Relaxed structures from a DFT study of one added water molecule (whole or as two hydroxyls) in amorphous In-Ga-Zn oxide (In:Ga:Zn = 1:3:2)

They can include metastable forms and reference structures, such as a clean host or a free molecule. Learned potentials proposed many of the starting structures, and made any amorphous part.

A periodic cell (Ga36H2In12O97Zn24), relaxed in r2SCAN:
171
Lattice="12.9295 0 0 0 12.9295 0 0 0 12.9295" pbc="T T T"
Ga 1.086 7.758 0.048
Zn 0.713 12.782 0.021
Ga 4.106 6.59 0.12
O 1.773 11.197 0.19
O 6.859 1.952 0.423
Ga 3.876 2.091 0.691
O 0.363 6.206 0.728
O 5.467 7.688 0.675
O 4.674 10.587 0.712
O 2.177 2.702 0.75
In 8.524 3.399 0.861
O 5.973 5.177 0.936
O 4.068 0.265 0.955
Ga 7.18 6.597 1.179
In 11.298 6.21 1.271
Ga 11.014 9.81 1.396
O 3.254 5.677 1.487
O 1.532 8.616 1.645
O 7.275 12.222 1.638
O 10.357 12.557 1.625
O 0.259 0.73 1.653
Ga 1.367 10.442 1.862
O 8.433 5.118 2.017
O 12.455 10.832 2.002
Ga 6.904 1.101 2.053
O 4.643 2.968 2.134
Zn 1.419 5.174 2.052
O 10.784 8.049 2.071
O 9.3 10.042 2.124
Ga 1.274 2.137 2.234
Ga 4.719 4.794 2.222
O 8.426 2.02 2.529
In 5.003 11.71 2.467
Ga 8.898 11.766 2.454
O 7.394 7.759 2.596
Ga 11.919 12.754 2.632
O 0.552 3.66 2.841
O 2.696 11.355 2.825
O 11.132 5.252 3.081
Ga 9.072 8.397 3.098
Ga 2.228 7.905 3.257
O 5.696 0.645 3.402
O 3.957 8.38 3.463
O 2.333 1.353 3.589
Zn 5.668 7.585 3.588
O 11.243 1.336 3.706
Zn 4.134 1.943 3.695
Ga 9.24 5.051 3.663
O 5.247 5.614 3.728
O 1.559 6.298 3.796
Zn 11.918 3.556 3.951
Ga 1.883 12.545 3.996
Ga 9.415 1.57 4.061
O 9.087 12.493 4.116
O 5.452 10.721 4.21
O 0.038 12.437 4.211
O 9.444 6.866 4.27
O 1.564 9.313 4.29
O 9.877 3.503 4.575
Zn 11.405 6.576 4.556
O 8.94 9.47 4.674
In 3.585 9.957 4.878
Zn 7 9.943 5.107
O 5.019 2.661 5.217
O 7.879 4.971 5.208
Zn 6.304 1.108 5.316
O 6.455 8.059 5.348
Ga 12.127 0.786 5.408
O 8.105 1.743 5.409
In 5.838 4.526 5.355
O 12.473 5.263 5.545
Ga 1.335 5.735 5.541
O 2.784 11.91 5.48
Zn 7.993 6.936 5.618
Zn 0.413 9.004 5.717
O 12.427 2.643 5.754
O 11.621 8.092 5.785
Ga 9.419 11.833 5.843
Ga 8.495 3.394 6.139
Ga 9.987 8.928 6.103
H 3.896 2.331 6.25
O 10.543 0.33 6.273
O 2.21 4.356 6.329
O 7.694 11.318 6.342
O 0.568 0.473 6.687
O 1.181 7.224 6.748
O 3.746 8.946 6.674
O 10.472 10.569 6.737
Ga 11.581 4.023 6.781
Zn 5.197 7.735 6.83
O 5.099 5.729 6.851
Ga 1.563 11.886 6.872
O 3.351 2.095 7.062
In 1.245 2.469 7.117
O 8.948 7.794 7.102
O 0.553 10.384 7.068
O 5.916 0.58 7.177
O 9.889 3.157 7.37
O 7.008 3.611 7.368
Zn 3.718 4.427 7.407
O 10.692 5.583 7.378
Zn 4.01 0.378 7.666
In 12.245 6.857 7.679
Ga 7.051 12.165 7.818
Zn 9.999 1.281 7.857
Zn 2.459 8.23 7.883
O 12.859 3.808 8.139
O 2.803 11.939 8.229
Zn 6.339 5.286 8.41
In 11.861 10.537 8.366
Zn 6.179 2.222 8.493
O 6.237 7.754 8.456
O 8.565 12.918 8.515
Zn 9.534 4.736 8.6
Ga 8.08 7.674 8.693
O 11.954 8.519 8.874
O 5.968 11.242 9.012
O 1.44 1.635 9.084
O 4.736 4.182 9.055
O 8.071 5.866 9.278
O 3.307 6.962 9.289
O 4.59 1.047 9.517
O 2.248 9.331 9.542
O 10.799 0.981 9.595
Zn 6.21 9.36 9.626
O 12.777 6.114 9.749
Ga 2.082 11.13 9.728
Ga 0.394 4.357 9.83
O 8.134 9.027 9.897
O 10.545 10.929 9.895
O 0.312 11.596 9.863
Ga 3.638 5.344 10.043
Ga 9.604 12.484 9.994
In 12.803 0.947 10.248
O 7.074 2.001 10.204
O 2.22 4.178 10.177
Ga 4.979 12.256 10.161
In 3.011 2.191 10.327
O 9.977 4.029 10.332
Ga 12.042 7.657 10.528
Ga 3.336 8.303 10.58
Zn 8.712 2.612 10.831
O 3.396 11.705 10.945
O 10.306 7.35 11.001
O 4.912 9.123 11.047
O 12.665 3.119 11.066
In 9.002 5.744 11.356
Zn 11.9 10.88 11.374
O 4.594 5.614 11.556
O 8.867 12.737 11.643
Ga 6.154 1.499 11.693
O 5.854 12.626 11.729
O 1.754 1.133 11.756
Ga 11.094 3.561 11.784
O 0.027 8.613 11.783
In 9.03 8.925 11.77
O 4.587 2.578 11.932
O 7.747 4.135 11.941
O 12.017 12.811 11.944
Zn 5.86 4.302 12.101
O 2.756 7.578 12.191
H 1.699 1.871 12.454
O 9.924 2.307 12.529
O 7.339 9.935 12.521
O 10.643 10.001 12.563
Zn 7.458 11.816 12.552
O 8.209 7.124 12.687
Zn 10.336 0.392 12.79
Ga 5.662 9.285 12.76
Ga 3.511 11.766 12.806
O 10.479 4.925 12.851

A periodic cell (Ga36H2In12O97Zn24), relaxed in HSE06:
171
Lattice="12.9295 0 0 0 12.9295 0 0 0 12.9295" pbc="T T T"
Zn 0.715 12.807 0.01
Ga 4.111 6.594 0.132
Ga 1.099 7.716 0.088
O 1.77 11.213 0.177
O 6.844 1.934 0.42
Ga 3.882 2.08 0.692
O 5.479 7.688 0.665
O 4.678 10.587 0.713
O 2.185 2.681 0.768
O 0.397 6.179 0.796
O 4.079 0.254 0.943
In 8.467 3.382 0.874
O 6.002 5.173 0.942
Ga 7.193 6.605 1.159
In 11.335 6.199 1.294
Ga 11.016 9.794 1.365
O 3.283 5.664 1.495
O 7.297 12.209 1.632
O 10.363 12.571 1.621
O 0.259 0.725 1.657
O 1.535 8.618 1.665
Ga 1.359 10.444 1.83
Ga 6.895 1.067 2.044
O 8.468 5.106 1.993
O 10.773 8.039 2.035
O 12.45 10.82 1.977
O 4.649 2.963 2.128
Zn 1.455 5.157 2.105
O 9.329 10.045 2.133
Ga 1.283 2.117 2.248
Ga 4.746 4.784 2.217
Ga 8.916 11.765 2.449
O 8.403 2.002 2.525
In 4.963 11.693 2.478
O 7.409 7.747 2.585
Ga 11.92 12.751 2.63
O 2.676 11.35 2.808
O 0.578 3.635 2.87
O 11.14 5.249 3.086
Ga 9.083 8.393 3.085
Ga 2.227 7.916 3.28
O 5.687 0.621 3.389
O 3.958 8.376 3.481
O 2.348 1.321 3.583
Ga 9.251 5.046 3.646
Zn 5.67 7.572 3.582
O 11.239 1.319 3.716
Zn 4.142 1.938 3.69
O 5.275 5.596 3.721
O 1.589 6.302 3.828
Ga 9.413 1.567 4.045
Zn 11.937 3.568 3.973
Ga 1.877 12.522 3.999
O 9.095 12.483 4.114
O 5.429 10.718 4.212
O 0.034 12.43 4.202
O 9.45 6.857 4.255
O 1.577 9.302 4.331
O 9.867 3.494 4.548
Zn 11.394 6.563 4.59
O 8.938 9.45 4.668
In 3.589 9.932 4.907
Zn 6.998 9.948 5.099
O 5.025 2.663 5.211
O 7.884 4.966 5.194
Zn 6.31 1.117 5.314
In 5.853 4.516 5.344
O 6.457 8.06 5.337
Ga 12.127 0.781 5.405
O 8.117 1.74 5.403
O 12.474 5.236 5.528
O 2.771 11.875 5.476
Ga 1.327 5.735 5.562
Zn 7.998 6.942 5.598
Zn 0.402 9.012 5.738
O 12.418 2.634 5.771
O 11.615 8.089 5.804
Ga 9.426 11.828 5.84
Ga 8.507 3.396 6.117
Ga 9.979 8.922 6.102
H 3.89 2.329 6.247
O 10.559 0.307 6.285
O 2.199 4.357 6.348
O 7.702 11.321 6.342
O 0.595 0.483 6.654
O 3.745 8.921 6.689
O 10.462 10.557 6.739
Ga 11.6 4.029 6.796
O 5.112 5.713 6.826
O 1.164 7.213 6.775
Zn 5.209 7.721 6.818
Ga 1.56 11.885 6.872
O 3.344 2.094 7.048
In 1.246 2.467 7.115
O 8.944 7.787 7.099
O 0.527 10.406 7.077
O 5.914 0.577 7.177
O 9.895 3.178 7.352
O 7.021 3.606 7.353
Zn 3.722 4.439 7.402
O 10.732 5.591 7.397
Zn 4.003 0.388 7.675
In 12.247 6.882 7.718
Zn 9.997 1.296 7.836
Ga 7.048 12.162 7.812
Zn 2.463 8.215 7.907
O 12.875 3.8 8.143
O 2.789 11.943 8.235
Zn 6.341 5.278 8.401
O 6.238 7.748 8.448
In 11.847 10.534 8.372
O 8.535 0.026 8.516
Zn 6.224 2.201 8.475
Zn 9.542 4.752 8.597
Ga 8.076 7.674 8.693
O 11.987 8.535 8.909
O 5.954 11.248 8.998
O 1.43 1.636 9.085
O 4.73 4.217 9.055
O 8.069 5.869 9.271
O 3.287 6.963 9.326
O 4.573 1.044 9.526
O 10.799 0.995 9.573
O 2.244 9.339 9.563
Zn 6.191 9.356 9.61
Ga 2.064 11.136 9.732
Ga 0.401 4.358 9.83
O 12.766 6.106 9.761
O 8.115 9.041 9.877
O 10.519 10.972 9.863
O 0.296 11.607 9.867
Ga 9.587 12.527 9.98
Ga 3.634 5.344 10.061
In 12.786 0.973 10.236
O 7.06 2.028 10.216
O 2.223 4.169 10.184
Ga 4.967 12.252 10.155
In 2.998 2.185 10.325
O 9.96 4.033 10.332
Ga 12.022 7.64 10.553
Ga 3.322 8.31 10.604
Zn 8.693 2.643 10.859
O 10.252 7.372 10.901
O 3.392 11.701 10.944
O 12.645 3.124 11.051
O 4.907 9.12 11.05
In 9.01 5.753 11.353
Zn 11.826 10.959 11.36
O 4.582 5.608 11.575
O 8.878 12.768 11.64
Ga 6.134 1.493 11.684
In 9.013 8.923 11.738
O 5.864 12.622 11.706
O 1.754 1.161 11.755
Ga 11.089 3.597 11.78
O 4.581 2.572 11.934
O 12.918 8.515 11.856
O 12.012 12.861 11.937
O 7.75 4.153 11.958
Zn 5.856 4.304 12.104
O 2.763 7.586 12.218
H 1.712 1.886 12.458
O 7.341 9.939 12.506
O 10.627 9.991 12.536
Zn 7.469 11.821 12.542
O 9.924 2.367 12.567
O 8.203 7.132 12.661
Zn 10.332 0.445 12.801
O 10.554 5.026 12.777
Ga 5.668 9.288 12.755
Ga 3.513 11.758 12.802

A periodic cell (Ga36H2In12O97Zn24), relaxed in r2SCAN:
171
Lattice="12.9295 0 0 0 12.9295 0 0 0 12.9295" pbc="T T T"
Ga 4.044 6.62 0.062
Ga 1.06 7.872 0.053
O 1.813 11.454 0.125
O 12.62 3.314 0.341
O 6.809 1.959 0.492
Ga 3.901 2.005 0.638
O 2.084 2.114 0.573
O 5.457 7.605 0.709
In 8.516 3.388 0.839
O 0.327 6.343 0.779
O 4.704 10.513 0.782
O 6.002 5.056 0.94
O 4.228 0.213 0.97
In 11.228 6.229 1.219
Ga 7.181 6.517 1.19
H 12.774 3.533 1.312
O 3.19 5.655 1.389
Ga 11.022 9.809 1.455
O 1.529 8.799 1.612
Ga 1.361 10.657 1.736
O 7.271 12.2 1.716
O 10.37 12.549 1.661
O 0.425 0.556 1.811
Ga 6.919 1.084 2.098
Ga 4.647 4.791 2.136
O 8.431 5.081 2.051
Zn 1.383 5.343 2.124
O 10.784 8.034 2.115
O 12.45 10.827 2.08
O 4.293 2.994 2.162
O 9.303 10.028 2.166
Ga 1.404 2.02 2.308
O 8.443 2.01 2.544
In 5.009 11.718 2.52
Ga 8.918 11.755 2.491
O 7.404 7.715 2.591
O 0.608 3.624 2.68
Ga 11.944 12.707 2.662
O 2.694 11.428 2.826
O 11.203 5.202 3.043
Ga 9.076 8.356 3.108
Ga 2.192 8.084 3.236
O 5.68 0.73 3.453
Zn 5.646 7.638 3.523
O 3.947 8.456 3.461
O 5.165 5.668 3.622
O 11.259 1.334 3.697
Ga 9.278 5.014 3.669
O 2.326 1.4 3.811
Zn 11.902 3.457 3.82
O 1.525 6.449 3.777
Zn 4.145 2.041 3.86
Ga 9.426 1.552 4.066
Ga 1.871 12.53 4.052
O 9.131 12.477 4.152
O 9.491 6.804 4.275
O 5.472 10.743 4.266
O 0.031 12.42 4.324
O 1.605 9.404 4.386
Zn 11.483 6.542 4.514
O 9.902 3.489 4.579
O 8.94 9.396 4.693
In 3.622 9.975 4.965
Zn 7.004 9.873 5.124
In 5.833 4.633 5.213
O 7.886 4.927 5.243
O 6.444 7.979 5.329
Ga 12.14 0.787 5.448
Zn 6.308 1.175 5.351
O 8.138 1.724 5.436
O 5.025 2.757 5.404
Ga 1.451 5.812 5.532
O 2.791 11.944 5.549
O 12.475 2.676 5.591
O 12.582 5.323 5.613
Zn 8.024 6.914 5.616
O 11.654 8.081 5.752
Zn 0.405 9.069 5.754
Ga 9.448 11.801 5.868
O 2.429 4.363 6.065
Ga 10.014 8.89 6.114
Ga 8.531 3.369 6.182
O 10.586 0.291 6.315
O 7.724 11.25 6.333
In 1.381 2.615 6.712
Ga 11.646 3.993 6.748
O 3.838 8.926 6.718
O 0.601 0.612 6.8
O 1.255 7.263 6.757
O 10.48 10.529 6.765
O 5.178 5.595 6.897
Zn 5.219 7.623 6.86
Ga 1.555 11.96 6.935
O 8.991 7.738 7.105
O 0.533 10.465 7.086
O 5.918 0.523 7.154
O 10.001 3.088 7.34
Zn 3.966 3.987 7.277
O 10.75 5.507 7.403
O 7.227 3.498 7.57
In 12.279 6.839 7.604
Zn 4.036 0.513 7.694
O 3.089 2.236 7.832
Ga 7.034 12.074 7.787
Zn 9.959 1.233 7.877
Zn 2.491 8.296 7.91
O 0.087 3.658 8.02
O 2.757 12.128 8.308
Zn 6.417 5.137 8.447
In 11.854 10.509 8.419
O 6.283 7.728 8.457
O 8.533 12.85 8.518
Zn 6.418 2.038 8.553
Zn 9.589 4.64 8.624
Ga 8.114 7.616 8.698
O 11.925 8.474 8.83
O 6.017 11.15 9.017
O 4.796 4.141 9.149
O 8.134 5.822 9.284
O 3.298 7.028 9.311
O 2.302 9.459 9.534
O 10.726 0.906 9.618
O 4.799 0.985 9.551
Ga 0.404 4.334 9.71
O 12.799 6.088 9.668
Zn 6.256 9.28 9.667
Ga 2.091 11.275 9.814
O 0.27 11.591 9.841
O 8.19 8.941 9.938
Ga 3.644 5.371 9.951
O 10.56 10.895 9.975
Ga 9.538 12.402 10.03
In 3.195 2.276 10.1
O 2.22 4.173 10.093
In 12.688 0.868 10.246
Ga 5.085 12.191 10.185
O 7.228 1.859 10.29
O 10.051 4.034 10.383
Ga 12.076 7.637 10.489
Ga 3.333 8.387 10.586
O 1.748 0.952 10.817
Zn 8.816 2.611 10.849
O 12.577 3.023 10.76
O 3.532 11.592 10.969
O 10.406 7.304 11.144
O 4.973 9.051 11.096
In 9.024 5.709 11.355
O 4.52 5.593 11.545
Zn 11.953 10.926 11.471
Ga 6.205 1.452 11.732
O 0.078 8.667 11.686
O 8.931 12.624 11.728
In 9.085 8.886 11.814
O 5.923 12.566 11.776
O 4.62 2.536 11.913
Ga 11.209 3.521 11.897
O 7.726 4.108 11.915
Zn 5.84 4.312 12.039
O 12.17 12.855 12.082
O 2.734 7.675 12.2
O 9.934 2.274 12.537
O 7.381 9.871 12.585
O 10.695 9.976 12.618
Zn 7.496 11.754 12.632
O 8.213 7.076 12.706
Zn 1.052 0.38 12.817
Zn 10.415 0.377 12.815
Ga 5.703 9.219 12.816
Ga 3.633 11.722 12.813
H 0.572 3.07 12.922
O 10.391 4.889 12.888

A periodic cell (Ga36H2In12O97Zn24), relaxed in HSE06:
171
Lattice="12.9295 0 0 0 12.9295 0 0 0 12.9295" pbc="T T T"
Ga 4.058 6.633 0.092
Ga 1.075 7.797 0.105
O 1.807 11.445 0.118
O 12.602 3.265 0.371
O 6.783 1.931 0.477
Ga 3.901 1.989 0.63
O 2.09 2.089 0.577
O 5.495 7.605 0.684
O 4.706 10.506 0.772
In 8.409 3.372 0.868
O 0.394 6.286 0.883
O 4.235 0.196 0.95
O 6.082 5.039 0.967
Ga 7.222 6.54 1.159
H 12.787 3.511 1.323
In 11.302 6.202 1.297
O 3.254 5.647 1.423
Ga 11.019 9.782 1.417
O 1.531 8.78 1.637
Ga 1.348 10.635 1.717
O 7.294 12.178 1.697
O 10.368 12.565 1.656
O 0.413 0.539 1.799
O 8.544 5.092 1.996
O 12.438 10.809 2.048
Ga 6.895 1.035 2.077
O 4.326 2.982 2.135
Ga 4.71 4.772 2.142
O 10.783 8.023 2.092
Zn 1.461 5.293 2.196
O 9.331 10.024 2.174
Ga 1.401 1.986 2.3
O 8.392 1.991 2.547
In 4.974 11.684 2.519
Ga 8.932 11.747 2.482
O 7.429 7.693 2.589
O 0.626 3.587 2.693
Ga 11.941 12.693 2.653
O 2.677 11.411 2.804
O 11.227 5.187 3.093
Ga 9.094 8.349 3.104
Ga 2.205 8.078 3.258
O 5.67 0.674 3.429
Zn 5.659 7.596 3.538
O 3.96 8.436 3.482
O 5.22 5.622 3.639
O 11.254 1.325 3.699
Ga 9.287 5.009 3.661
O 2.34 1.357 3.78
Zn 4.153 2.005 3.817
Zn 11.908 3.428 3.828
O 1.584 6.434 3.82
Ga 9.415 1.544 4.049
Ga 1.867 12.499 4.045
O 9.141 12.464 4.144
O 9.503 6.794 4.272
O 5.455 10.728 4.26
O 0.025 12.412 4.305
O 1.623 9.383 4.416
O 9.877 3.468 4.551
Zn 11.472 6.522 4.579
O 8.944 9.38 4.692
In 3.633 9.944 4.989
Zn 7.009 9.88 5.119
In 5.841 4.585 5.244
O 7.885 4.923 5.219
Zn 6.314 1.163 5.339
O 5.042 2.721 5.345
O 6.455 7.984 5.329
Ga 12.143 0.783 5.434
O 8.147 1.707 5.436
O 2.783 11.906 5.535
O 12.465 2.675 5.608
O 12.599 5.322 5.649
Ga 1.458 5.822 5.568
Zn 8.033 6.912 5.61
O 11.652 8.086 5.778
Zn 0.402 9.082 5.776
Ga 9.457 11.799 5.862
O 2.407 4.362 6.11
Ga 10.008 8.891 6.123
Ga 8.531 3.366 6.155
O 10.602 0.276 6.314
O 7.731 11.264 6.332
O 0.634 0.619 6.747
In 1.374 2.615 6.729
O 3.838 8.914 6.741
Ga 11.658 3.994 6.774
O 1.254 7.266 6.786
Zn 5.23 7.615 6.847
O 10.471 10.526 6.773
O 5.16 5.589 6.874
Ga 1.562 11.962 6.926
O 8.986 7.739 7.11
O 0.509 10.497 7.088
O 5.913 0.528 7.157
O 9.988 3.112 7.325
Zn 3.922 4.046 7.337
O 10.777 5.515 7.417
O 7.193 3.513 7.515
In 12.283 6.857 7.626
Zn 4.033 0.537 7.715
Zn 9.961 1.249 7.847
Ga 7.027 12.078 7.782
O 3.08 2.255 7.856
Zn 2.496 8.293 7.946
O 0.078 3.615 8.048
O 2.744 12.138 8.311
Zn 6.406 5.164 8.44
In 11.849 10.514 8.428
Zn 6.456 2.034 8.529
O 6.28 7.691 8.453
O 8.498 12.899 8.522
Zn 9.594 4.665 8.626
Ga 8.118 7.623 8.71
O 12.014 8.498 8.844
O 5.982 11.159 8.987
O 4.785 4.198 9.165
O 8.125 5.826 9.277
O 3.269 7.036 9.368
O 10.743 0.915 9.578
O 4.788 0.991 9.569
Zn 6.208 9.275 9.622
O 2.288 9.475 9.566
Ga 0.403 4.331 9.719
O 12.781 6.071 9.662
Ga 2.066 11.292 9.817
O 8.137 9 9.89
O 10.524 10.935 9.942
O 0.246 11.61 9.853
Ga 3.63 5.385 10.001
Ga 9.527 12.455 10.011
In 3.18 2.275 10.106
O 2.218 4.172 10.106
In 12.674 0.907 10.249
Ga 5.065 12.187 10.173
O 7.205 1.922 10.293
O 10.036 4.03 10.379
Ga 12.046 7.609 10.487
Ga 3.308 8.405 10.623
O 1.724 0.971 10.799
O 12.571 3.044 10.785
Zn 8.789 2.656 10.894
O 10.282 7.37 10.872
O 3.515 11.612 10.968
O 4.959 9.065 11.092
In 9.05 5.731 11.343
Zn 11.848 11.032 11.462
O 4.509 5.587 11.589
Ga 6.173 1.446 11.7
In 9.063 8.903 11.741
O 5.941 12.563 11.739
O 8.944 12.685 11.716
O 0.019 8.504 11.775
O 4.607 2.537 11.909
Ga 11.21 3.578 11.905
O 7.74 4.149 11.939
Zn 5.845 4.32 12.049
O 12.136 12.918 12.076
O 2.75 7.686 12.244
O 9.915 2.374 12.598
O 7.389 9.885 12.562
O 10.676 9.96 12.582
Zn 7.516 11.768 12.607
O 10.563 5.084 12.747
O 8.23 7.103 12.668
Zn 1.039 0.371 12.811
Zn 10.393 0.468 12.841
Ga 5.718 9.227 12.797
Ga 3.623 11.707 12.811
H 0.545 3.055 12.926
